Relaxed structures: W(110) on N-ended TaN(11−21) (ε-TaN structure)

The metal film is strained to fit the substrate, and the learned potential PET-MAD placed it. DFT then relaxed the substrate's upper half and the film's two nearest planes, with the rest of the film rigid.

The substrate's slab alone (30 N and 30 Ta atoms), relaxed in r2SCAN+rVV10:
60
Lattice="5.9465 0 0 1.6911 11.7721 0 0 0 28.0996" pbc="T T F"
N 3.052 0.586 5.503
Ta 0.936 1.137 5.503
N 5.776 2.947 5.5
Ta 5.533 5.121 5.502
N 3.898 6.472 5.503
Ta 1.782 7.023 5.503
N 6.622 8.833 5.5
Ta 6.379 11.007 5.502
N 1.604 5.009 5.946
N 2.45 10.895 5.946
Ta 4.017 2.227 6.273
Ta 4.863 8.114 6.273
Ta 0.992 3.452 7.27
Ta 3.235 5.393 7.268
Ta 1.837 9.338 7.27
Ta 4.081 11.279 7.268
N 1.209 1.311 7.514
N 5.324 4.874 7.514
N 2.055 7.197 7.514
N 6.17 10.76 7.514
N 3.093 3.297 7.776
N 3.938 9.183 7.776
Ta 5.368 0.669 8.24
Ta 6.213 6.555 8.24
Ta 2.4 1.805 9.216
Ta 4.664 3.767 9.216
Ta 3.246 7.691 9.216
Ta 5.51 9.653 9.216
N 0.802 3.241 9.424
N 3.469 5.553 9.424
N 1.648 9.127 9.424
N 4.315 11.439 9.424
N 4.484 1.687 9.768
N 5.33 7.573 9.768
Ta 1.687 4.901 10.217
Ta 2.539 10.785 10.211
Ta 3.855 0.14 11.133
Ta 6.118 2.103 11.132
Ta 4.676 6.03 11.14
Ta 6.955 7.988 11.132
N 4.847 3.914 11.331
N 5.708 9.799 11.333
N 2.24 1.574 11.396
N 3.069 7.459 11.383
N 5.91 0.074 11.771
N 6.73 5.961 11.773
Ta 3.929 9.127 12.149
Ta 3.112 3.215 12.24
Ta 1.654 0.205 13.041
Ta 6.027 4.245 13.096
Ta 2.466 6.073 13.065
Ta 6.913 10.107 13.132
N 4.494 5.874 13.3
N 5.377 11.69 13.285
Ta 4.994 1.398 13.61
N 2.061 4.237 13.592
Ta 5.87 7.313 13.617
N 2.963 10.108 13.558
N 4.761 3.203 14.129
N 5.881 9.051 14.343

The substrate's slab alone (30 N and 30 Ta atoms), relaxed in r2SCAN+rVV10:
60
Lattice="5.9465 0 0 1.6911 11.7721 0 0 0 28.0996" pbc="T T F"
N 3.052 0.586 5.503
Ta 0.936 1.137 5.503
N 5.776 2.947 5.5
Ta 5.533 5.121 5.502
N 3.898 6.472 5.503
Ta 1.782 7.023 5.503
N 6.622 8.833 5.5
Ta 6.379 11.007 5.502
N 1.604 5.009 5.946
N 2.45 10.895 5.946
Ta 4.017 2.227 6.273
Ta 4.863 8.114 6.273
Ta 0.992 3.452 7.27
Ta 3.235 5.393 7.268
Ta 1.837 9.338 7.27
Ta 4.081 11.279 7.268
N 1.209 1.311 7.514
N 5.324 4.874 7.514
N 2.055 7.197 7.514
N 6.17 10.76 7.514
N 3.093 3.297 7.776
N 3.938 9.183 7.776
Ta 5.368 0.669 8.24
Ta 6.213 6.555 8.24
Ta 2.4 1.805 9.216
Ta 4.664 3.767 9.216
Ta 3.246 7.691 9.216
Ta 5.51 9.653 9.216
N 0.802 3.241 9.424
N 3.469 5.553 9.424
N 1.648 9.127 9.424
N 4.315 11.439 9.424
N 4.484 1.687 9.768
N 5.33 7.573 9.768
Ta 1.689 4.9 10.219
Ta 2.535 10.787 10.219
Ta 3.845 0.139 11.139
Ta 6.112 2.103 11.135
Ta 4.69 6.025 11.139
Ta 6.958 7.989 11.135
N 4.857 3.913 11.339
N 5.702 9.8 11.339
N 2.229 1.566 11.388
N 3.075 7.452 11.388
N 5.895 0.076 11.774
N 6.741 5.962 11.774
Ta 3.085 3.231 12.165
Ta 3.931 9.117 12.165
Ta 1.643 0.186 13.054
Ta 6.051 4.229 13.135
Ta 2.489 6.072 13.054
Ta 6.897 10.115 13.135
N 4.514 5.834 13.3
N 5.36 11.72 13.3
Ta 5.023 1.413 13.617
N 2.098 4.216 13.565
Ta 5.869 7.299 13.617
N 2.944 10.102 13.565
N 4.994 3.162 14.316
N 5.84 9.048 14.316

The strained film alone (40 W atoms), relaxed in r2SCAN+rVV10:
40
Lattice="5.9465 0 0 1.6911 11.7721 0 0 0 28.0996" pbc="T T F"
W 0.694 0.395 16.676
W 3.667 0.395 16.676
W 2.221 2.749 16.676
W 5.195 2.749 16.676
W 0.776 5.103 16.676
W 3.749 5.103 16.676
W 2.303 7.458 16.676
W 5.276 7.458 16.676
W 3.831 9.812 16.676
W 6.804 9.812 16.676
W 2.181 0.395 18.841
W 5.155 0.395 18.841
W 0.736 2.749 18.841
W 3.709 2.749 18.841
W 2.263 5.104 18.841
W 5.236 5.104 18.841
W 3.791 7.458 18.841
W 6.764 7.458 18.841
W 2.345 9.813 18.841
W 5.318 9.813 18.841
W 0.695 0.395 21.1
W 3.669 0.395 21.1
W 2.223 2.75 21.1
W 5.196 2.75 21.1
W 0.777 5.104 21.1
W 3.75 5.104 21.1
W 2.305 7.459 21.1
W 5.278 7.459 21.1
W 3.832 9.813 21.1
W 6.805 9.813 21.1
W 2.182 0.395 23.335
W 5.155 0.395 23.335
W 0.736 2.75 23.335
W 3.71 2.75 23.335
W 2.264 5.104 23.335
W 5.237 5.104 23.335
W 3.791 7.459 23.335
W 6.765 7.459 23.335
W 2.346 9.813 23.335
W 5.319 9.813 23.335
